Relaxed crystal structures

Ba2FeVO5 (I4mm), relaxed in r2SCAN+U:
{"group": "I4mm", "cell": {"a": 5.614, "c": 8.274}, "sites": [["Ba", "4b", 0, 0.5, 0.25], ["Fe", "2a", 0, 0, 0.0244], ["V", "2a", 0, 0, 0.4753], ["O", "2a", 0, 0, 0.2502], ["O", "8c", 0.2543, 0.2543, 0.9969]]}

Na2FeVO4 (P2/m), relaxed in r2SCAN+U:
{"group": "P2/m", "cell": {"a": 5.241, "b": 3.005, "c": 5.62, "beta": 108.22}, "sites": [["Fe", "1a", 0, 0, 0], ["V", "1e", 0.5, 0.5, 0], ["Na", "1f", 0, 0.5, 0.5], ["Na", "1g", 0.5, 0, 0.5], ["O", "2m", 0.2693, 0, 0.7979], ["O", "2n", 0.7645, 0.5, 0.7973]]}
